Relaxed structures from a DFT study of CHCHCHCHCH adsorbed on Ni/Si-terminated NiSi(111)

They can include metastable forms and reference structures, such as a clean host or a free molecule. Learned potentials proposed many of the starting structures, and made any amorphous part.

A slab (C5H5Ni42Si48), relaxed in rev-vdW-DF2 with the first 51 atoms held:
100
Lattice="12.2077 0 0 -3.6401 9.4845 0 0 0 25" pbc="T T F"
Si 10.925 0.632 6
Si 5.643 3.794 6
Si 0.36 6.955 6
Ni 10.224 2.833 6.214
Ni 4.942 5.995 6.214
Ni -0.341 9.156 6.214
Si 5.426 0.475 6.349
Si 0.144 3.637 6.349
Si 7.069 6.798 6.349
Si 1.746 1.488 6.425
Si 8.671 4.65 6.425
Si 3.389 7.811 6.425
Ni 3.874 2.291 6.56
Ni -1.409 5.453 6.56
Ni 5.516 8.614 6.56
Si 8.455 1.331 6.774
Si 3.172 4.492 6.774
Si -2.11 7.654 6.774
Ni 6.365 2.25 7.511
Ni 1.083 5.412 7.511
Ni 8.008 8.573 7.511
Ni -0.119 1.743 7.78
Ni 6.806 4.905 7.78
Ni 1.523 8.066 7.78
Si 9.998 2.662 8.517
Si 4.716 5.824 8.517
Si -0.567 8.985 8.517
Ni 2.372 1.702 8.731
Ni 9.297 4.863 8.731
Ni 4.015 8.025 8.731
Si 6.102 0.357 8.942
Si 4.499 2.505 8.866
Si 0.82 3.518 8.942
Si -0.783 5.667 8.866
Si 7.745 6.68 8.942
Si 6.142 8.828 8.866
Ni 8.229 1.16 9.077
Ni 2.947 4.321 9.077
Ni -2.336 7.483 9.077
Si 0.603 0.2 9.291
Si 7.528 3.361 9.291
Si 2.246 6.522 9.291
Ni 10.721 1.119 10.028
Ni 5.438 4.28 10.028
Ni 0.156 7.441 10.028
Ni 4.236 0.612 10.296
Ni -1.046 3.773 10.296
Ni 5.879 6.934 10.296
Si 2.147 1.531 11.033
Si 9.072 4.692 11.033
Si 3.789 7.854 11.033
Ni 8.366 6.877 11.212
Ni 6.706 0.57 11.296
Ni 1.427 3.713 11.255
Si 8.864 1.335 11.398
Si 5.165 2.402 11.435
Si 3.558 4.522 11.397
Si -1.71 7.644 11.426
Si -0.138 5.528 11.461
Si 6.833 8.69 11.473
Ni -3.243 9.467 11.547
Ni 7.31 3.165 11.575
Ni 2.006 6.359 11.612
Si -0.344 2.205 11.796
Si 6.619 5.386 11.783
Si 1.339 8.565 11.784
Ni 9.755 3.121 12.548
Ni 4.496 6.279 12.53
Ni -0.815 9.414 12.6
Ni 3.267 2.63 12.818
Ni 4.947 8.922 12.796
Ni -1.99 5.784 12.897
Si 1.226 3.352 13.648
Si 8.195 6.596 13.616
Ni 5.735 2.498 13.659
Ni 0.423 5.559 13.689
Ni 7.399 8.838 13.712
Si 0.929 0.21 13.885
Si 6.731 0.429 13.883
Si 7.872 3.223 13.94
Si 2.573 6.042 13.892
Si 9.464 1.201 14.02
Ni -0.571 1.876 14.006
Si 4.28 4.33 14.043
Ni 6.437 5.004 13.97
Ni 1.27 7.969 13.953
Si 4.141 0.961 14.111
Si -0.948 7.46 14.089
Si 5.853 7.22 14.197
Si -1.155 4.061 14.277
C 2.624 8.759 15.285
H 3.395 8.061 15.643
C -1.714 8.352 15.594
C 1.355 8.671 15.907
C 3.975 0.322 15.958
H -2.658 8.017 16.037
C -1.034 9.355 16.266
H 4.294 1.118 16.653
H 1.222 7.906 16.683
H 2.082 0.403 17.068

A slab (C5H5Ni42Si48), relaxed in rev-vdW-DF2 with the first 51 atoms held:
100
Lattice="12.2077 0 0 -3.6401 9.4845 0 0 0 25" pbc="T T F"
Si 10.925 0.632 6
Si 5.643 3.794 6
Si 0.36 6.955 6
Ni 10.224 2.833 6.214
Ni 4.942 5.995 6.214
Ni -0.341 9.156 6.214
Si 5.426 0.475 6.349
Si 0.144 3.637 6.349
Si 7.069 6.798 6.349
Si 1.746 1.488 6.425
Si 8.671 4.65 6.425
Si 3.389 7.811 6.425
Ni 3.874 2.291 6.56
Ni -1.409 5.453 6.56
Ni 5.516 8.614 6.56
Si 8.455 1.331 6.774
Si 3.172 4.492 6.774
Si -2.11 7.654 6.774
Ni 6.365 2.25 7.511
Ni 1.083 5.412 7.511
Ni 8.008 8.573 7.511
Ni -0.119 1.743 7.78
Ni 6.806 4.905 7.78
Ni 1.523 8.066 7.78
Si 9.998 2.662 8.517
Si 4.716 5.824 8.517
Si -0.567 8.985 8.517
Ni 2.372 1.702 8.731
Ni 9.297 4.863 8.731
Ni 4.015 8.025 8.731
Si 6.102 0.357 8.942
Si 4.499 2.505 8.866
Si 0.82 3.518 8.942
Si -0.783 5.667 8.866
Si 7.745 6.68 8.942
Si 6.142 8.828 8.866
Ni 8.229 1.16 9.077
Ni 2.947 4.321 9.077
Ni -2.336 7.483 9.077
Si 0.603 0.2 9.291
Si 7.528 3.361 9.291
Si 2.246 6.522 9.291
Ni 10.721 1.119 10.028
Ni 5.438 4.28 10.028
Ni 0.156 7.441 10.028
Ni 4.236 0.612 10.296
Ni -1.046 3.773 10.296
Ni 5.879 6.934 10.296
Si 2.147 1.531 11.033
Si 9.072 4.692 11.033
Si 3.789 7.854 11.033
Ni 6.726 0.538 11.223
Ni 8.374 6.895 11.229
Ni 1.426 3.729 11.345
Si 8.856 1.322 11.413
Si 5.202 2.37 11.438
Si 3.57 4.516 11.441
Si -1.696 7.654 11.406
Si -0.064 5.543 11.521
Si 6.81 8.696 11.464
Ni 0.383 0.001 11.573
Ni 7.323 3.162 11.565
Ni 2.072 6.351 11.632
Si 6.648 5.385 11.738
Si -0.33 2.206 11.774
Si 1.294 8.551 11.77
Ni 9.765 3.114 12.511
Ni -0.831 9.446 12.54
Ni 4.497 6.288 12.621
Ni 3.324 2.57 12.765
Ni -1.965 5.763 12.843
Ni 4.9 8.909 12.869
Si 6.51 0.281 13.609
Si 8.207 6.597 13.615
Ni 5.736 2.502 13.692
Ni 7.37 8.847 13.665
Si 1.371 3.121 13.832
Ni 0.566 5.674 13.799
Si 0.923 0.043 13.94
Si 7.873 3.13 13.944
Ni 6.494 4.967 13.891
Ni 1.014 8.312 13.949
Si 9.487 1.21 14.033
Ni -0.531 1.838 13.967
Si 4.295 4.327 13.98
Si 2.782 6.992 14.018
Si -1.082 7.524 14.044
Si -1.069 4.056 14.106
Si 4.132 0.997 14.25
Si 5.879 7.23 14.239
C 1.667 4.436 15.088
C 3.097 4.799 15.436
C 3.167 6.31 15.793
H 1.024 4.379 15.982
C 5.553 7.117 16.06
H 3.434 4.184 16.299
H 2.265 6.543 16.387
C 4.364 6.738 16.567
H 6.369 7.37 16.745
H 4.237 6.715 17.659

A slab (C5H5Ni42Si48), relaxed in rev-vdW-DF2 with the first 51 atoms held:
100
Lattice="12.2077 0 0 -3.6401 9.4845 0 0 0 25" pbc="T T F"
Si 10.925 0.632 6
Si 5.643 3.794 6
Si 0.36 6.955 6
Ni 10.224 2.833 6.214
Ni 4.942 5.995 6.214
Ni -0.341 9.156 6.214
Si 5.426 0.475 6.349
Si 0.144 3.637 6.349
Si 7.069 6.798 6.349
Si 1.746 1.488 6.425
Si 8.671 4.65 6.425
Si 3.389 7.811 6.425
Ni 3.874 2.291 6.56
Ni -1.409 5.453 6.56
Ni 5.516 8.614 6.56
Si 8.455 1.331 6.774
Si 3.172 4.492 6.774
Si -2.11 7.654 6.774
Ni 6.365 2.25 7.511
Ni 1.083 5.412 7.511
Ni 8.008 8.573 7.511
Ni -0.119 1.743 7.78
Ni 6.806 4.905 7.78
Ni 1.523 8.066 7.78
Si 9.998 2.662 8.517
Si 4.716 5.824 8.517
Si -0.567 8.985 8.517
Ni 2.372 1.702 8.731
Ni 9.297 4.863 8.731
Ni 4.015 8.025 8.731
Si 6.102 0.357 8.942
Si 4.499 2.505 8.866
Si 0.82 3.518 8.942
Si -0.783 5.667 8.866
Si 7.745 6.68 8.942
Si 6.142 8.828 8.866
Ni 8.229 1.16 9.077
Ni 2.947 4.321 9.077
Ni -2.336 7.483 9.077
Si 0.603 0.2 9.291
Si 7.528 3.361 9.291
Si 2.246 6.522 9.291
Ni 10.721 1.119 10.028
Ni 5.438 4.28 10.028
Ni 0.156 7.441 10.028
Ni 4.236 0.612 10.296
Ni -1.046 3.773 10.296
Ni 5.879 6.934 10.296
Si 2.147 1.531 11.033
Si 9.072 4.692 11.033
Si 3.789 7.854 11.033
Ni 6.724 0.569 11.227
Ni 8.363 6.888 11.204
Ni 1.406 3.729 11.307
Si 8.875 1.381 11.437
Si 3.575 4.485 11.422
Si -0.119 5.554 11.37
Si -1.721 7.707 11.381
Ni 0.376 0.006 11.542
Si 5.162 2.38 11.495
Ni 2.054 6.315 11.534
Si 6.812 8.693 11.504
Ni 7.301 3.179 11.596
Si -0.362 2.211 11.816
Si 6.621 5.396 11.791
Si 1.339 8.542 11.836
Ni 4.514 6.298 12.516
Ni 9.73 3.187 12.664
Ni -0.851 9.417 12.69
Ni -1.99 5.798 12.751
Ni 3.241 2.619 12.884
Ni 4.931 8.943 12.861
Ni 0.53 5.67 13.51
Si 6.548 0.357 13.587
Si 8.225 6.625 13.61
Ni 5.67 2.531 13.749
Si 1.191 3.431 13.691
Ni 7.399 8.893 13.736
Si 0.872 0.396 13.822
Si 2.634 6.347 13.911
Si 9.445 1.247 14.036
Ni -0.634 2.028 14.037
Si 7.8 3.253 13.982
Si 4.209 4.415 14.024
Ni 6.401 5.054 13.98
Si -0.998 7.415 13.957
Ni 1.233 8.169 14.091
Si 5.866 7.255 14.232
Si 4.101 0.947 14.291
Si -1.162 4.344 14.338
C 0.723 9.347 15.807
C -1.177 7.516 15.852
C -1.476 4.939 16.101
C 0.201 8.097 16.15
H -1.956 8.237 16.16
H 5.282 0.124 16.349
C -1.438 6.208 16.569
H 10.523 4.164 16.85
H 0.796 7.508 16.862
H -1.631 6.346 17.643

A slab (C5H5Ni42Si48), relaxed in rev-vdW-DF2 with the first 51 atoms held:
100
Lattice="12.2077 0 0 -3.6401 9.4845 0 0 0 25" pbc="T T F"
Si 10.925 0.632 6
Si 5.643 3.794 6
Si 0.36 6.955 6
Ni 10.224 2.833 6.214
Ni 4.942 5.995 6.214
Ni -0.341 9.156 6.214
Si 5.426 0.475 6.349
Si 0.144 3.637 6.349
Si 7.069 6.798 6.349
Si 1.746 1.488 6.425
Si 8.671 4.65 6.425
Si 3.389 7.811 6.425
Ni 3.874 2.291 6.56
Ni -1.409 5.453 6.56
Ni 5.516 8.614 6.56
Si 8.455 1.331 6.774
Si 3.172 4.492 6.774
Si -2.11 7.654 6.774
Ni 6.365 2.25 7.511
Ni 1.083 5.412 7.511
Ni 8.008 8.573 7.511
Ni -0.119 1.743 7.78
Ni 6.806 4.905 7.78
Ni 1.523 8.066 7.78
Si 9.998 2.662 8.517
Si 4.716 5.824 8.517
Si -0.567 8.985 8.517
Ni 2.372 1.702 8.731
Ni 9.297 4.863 8.731
Ni 4.015 8.025 8.731
Si 6.102 0.357 8.942
Si 4.499 2.505 8.866
Si 0.82 3.518 8.942
Si -0.783 5.667 8.866
Si 7.745 6.68 8.942
Si 6.142 8.828 8.866
Ni 8.229 1.16 9.077
Ni 2.947 4.321 9.077
Ni -2.336 7.483 9.077
Si 0.603 0.2 9.291
Si 7.528 3.361 9.291
Si 2.246 6.522 9.291
Ni 10.721 1.119 10.028
Ni 5.438 4.28 10.028
Ni 0.156 7.441 10.028
Ni 4.236 0.612 10.296
Ni -1.046 3.773 10.296
Ni 5.879 6.934 10.296
Si 2.147 1.531 11.033
Si 9.072 4.692 11.033
Si 3.789 7.854 11.033
Ni 1.442 3.719 11.208
Ni 8.372 6.888 11.244
Ni 6.698 0.55 11.324
Si 8.856 1.394 11.367
Si 3.567 4.508 11.441
Si -1.692 7.662 11.423
Si 6.872 8.702 11.399
Si 5.162 2.382 11.484
Si -0.1 5.523 11.494
Ni 0.403 0.006 11.566
Ni 7.303 3.169 11.575
Ni 2.042 6.356 11.643
Si -0.323 2.222 11.788
Si 6.633 5.389 11.77
Si 1.295 8.556 11.817
Ni -0.826 9.475 12.543
Ni 9.758 3.149 12.579
Ni 4.472 6.275 12.583
Ni 4.99 8.948 12.633
Ni 3.292 2.623 12.865
Ni -2.012 5.788 12.851
Si 1.218 3.382 13.568
Si 8.13 6.613 13.65
Ni 7.355 8.837 13.635
Ni 5.776 2.487 13.743
Ni 0.451 5.713 13.697
Si 6.767 0.311 13.818
Si 0.904 0.079 13.933
Si 9.472 1.189 13.942
Si 7.876 3.313 13.913
Ni 6.42 5.065 13.949
Ni -0.55 1.865 13.978
Ni 0.952 8.197 13.994
Si 4.29 4.324 14.088
Si 2.614 6.532 14.115
Si -1.175 7.556 14.088
Si 4.204 0.933 14.163
Si -1.065 4.107 14.242
Si 5.693 7.362 14.202
C 3.127 8.261 15.048
C 3.174 5.179 15.415
H 2.352 4.509 15.705
C 4.536 7.919 15.676
H 2.446 8.454 15.903
H 4.97 8.852 16.079
C 3.897 5.673 16.606
C 4.506 6.871 16.731
H 3.928 4.985 17.458
H 5.047 7.089 17.656
